Relaxed structures: Im-3m Na(110) on P63/mmc Sm(0001)

11 cells of Na(110) on 12 of Sm(0001), with [1-15] along [1-210]; the film is strained by +3.6% and −2.8% in the plane and +0.5% along its normal. The learned potential PET-MAD placed the film on the substrate, for up to three pairs of terminations. DFT then relaxed up to 6 Å on each side of the interface, with the rest of the substrate held and the rest of the film rigid, and the same atoms of each slab alone.

The interface (Na44Sm48), relaxed in r2SCAN+rVV10:
92
Lattice="-5.447 -9.4345 0 10.894 -6.2897 0 0 0 33.6" pbc="T T F"
Sm 5.449 -13.636 6.543
Sm 0.002 -10.491 6.543
Sm 3.633 -10.491 6.543
Sm 7.264 -10.491 6.543
Sm -1.814 -7.346 6.543
Sm 1.817 -7.346 6.543
Sm 5.449 -7.346 6.543
Sm 9.08 -7.346 6.543
Sm 0.002 -4.201 6.543
Sm 3.633 -4.201 6.543
Sm 7.264 -4.201 6.543
Sm 1.817 -1.056 6.543
Sm 0.005 -12.578 9.327
Sm 3.637 -12.578 9.327
Sm -5.442 -9.433 9.327
Sm -1.81 -9.433 9.327
Sm 1.821 -9.433 9.327
Sm 5.452 -9.433 9.327
Sm -3.626 -6.288 9.327
Sm 0.005 -6.288 9.327
Sm 3.637 -6.288 9.327
Sm 7.268 -6.288 9.327
Sm -1.81 -3.144 9.327
Sm 1.821 -3.144 9.327
Sm 5.455 -11.562 12.291
Sm -1.782 -11.533 12.296
Sm 1.841 -11.522 12.269
Sm -3.617 -8.41 12.306
Sm 0.026 -8.372 12.277
Sm 3.648 -8.368 12.281
Sm 7.272 -8.433 12.294
Sm -1.807 -5.264 12.287
Sm 5.479 -5.262 12.286
Sm 9.073 -5.271 12.297
Sm 1.831 -5.202 12.297
Sm 0 -2.1 12.314
Sm 5.434 -15.687 15.128
Sm 0.062 -12.614 15.055
Sm 3.598 -12.629 15.084
Sm 7.247 -12.58 15.109
Sm 5.36 -9.472 15.089
Sm -1.744 -9.403 15.098
Sm 1.828 -9.43 15.058
Sm 7.235 -6.409 15.114
Sm 0.033 -6.258 15.085
Sm 3.603 -6.227 15.069
Sm -1.821 -3.197 15.118
Sm 1.846 -3.022 15.137
Na 5.453 -13.307 18.288
Na -0.74 -12.078 18.345
Na 3.045 -10.751 18.278
Na -3.18 -9.622 18.31
Na 6.736 -9.451 18.308
Na 0.455 -8.315 18.268
Na 9.932 -7.915 18.309
Na -1.885 -5.731 18.279
Na 7.424 -5.047 18.323
Na 1.524 -4.54 18.311
Na 4.198 -7.064 18.352
Na 4.977 -15.355 21.322
Na 6.003 -11.381 21.317
Na 0.026 -10.243 21.344
Na -2.444 -7.685 21.308
Na 7.004 -7.371 21.282
Na 4.492 -4.825 21.29
Na -1.42 -3.705 21.311
Na 1.987 -2.261 21.291
Na 2.519 -12.761 21.369
Na 3.521 -8.848 21.371
Na 1.036 -6.317 21.352
Na 5.518 -13.405 24.338
Na -0.424 -12.261 24.338
Na 3.042 -10.832 24.338
Na -2.9 -9.688 24.338
Na 6.509 -9.403 24.338
Na 0.567 -8.259 24.338
Na 4.033 -6.83 24.338
Na -1.909 -5.686 24.338
Na 7.499 -5.4 24.338
Na 1.557 -4.256 24.338
Na -0.919 -1.683 24.338
Na 5.024 -15.402 27.308
Na 2.548 -12.829 27.308
Na 6.014 -11.4 27.308
Na 0.072 -10.256 27.308
Na 3.538 -8.827 27.308
Na -2.404 -7.683 27.308
Na 7.004 -7.397 27.308
Na 1.062 -6.254 27.308
Na 4.528 -4.824 27.308
Na -1.414 -3.681 27.308
Na 2.052 -2.251 27.308

The strained slab of Im-3m Na(110) alone (Na44), relaxed in r2SCAN+rVV10:
44
Lattice="-5.447 -9.4345 0 10.894 -6.2897 0 0 0 22.4" pbc="T T F"
Na 5.522 -13.417 6.789
Na -0.418 -12.271 6.786
Na 3.044 -10.835 6.783
Na -2.899 -9.698 6.782
Na 6.515 -9.407 6.804
Na 0.565 -8.266 6.786
Na 4.039 -6.83 6.788
Na -1.914 -5.694 6.775
Na 7.502 -5.411 6.796
Na 1.557 -4.263 6.784
Na -0.918 -1.693 6.787
Na 5.039 -15.427 9.7
Na 2.554 -12.84 9.7
Na 6.027 -11.427 9.704
Na 0.072 -10.274 9.7
Na 3.549 -8.847 9.703
Na -2.4 -7.704 9.695
Na 7.014 -7.406 9.713
Na 1.064 -6.271 9.701
Na 4.53 -4.837 9.701
Na -1.415 -3.709 9.695
Na 2.048 -2.271 9.698
Na 5.522 -13.419 12.655
Na -0.42 -12.275 12.655
Na 3.046 -10.846 12.655
Na -2.896 -9.702 12.655
Na 6.512 -9.416 12.655
Na 0.57 -8.273 12.655
Na 4.037 -6.843 12.655
Na -1.906 -5.7 12.655
Na 7.503 -5.414 12.655
Na 1.561 -4.27 12.655
Na -0.915 -1.697 12.655
Na 5.027 -15.416 15.625
Na 2.551 -12.843 15.625
Na 6.017 -11.414 15.625
Na 0.075 -10.27 15.625
Na 3.541 -8.841 15.625
Na -2.401 -7.697 15.625
Na 7.008 -7.411 15.625
Na 1.066 -6.268 15.625
Na 4.532 -4.838 15.625
Na -1.41 -3.695 15.625
Na 2.056 -2.265 15.625
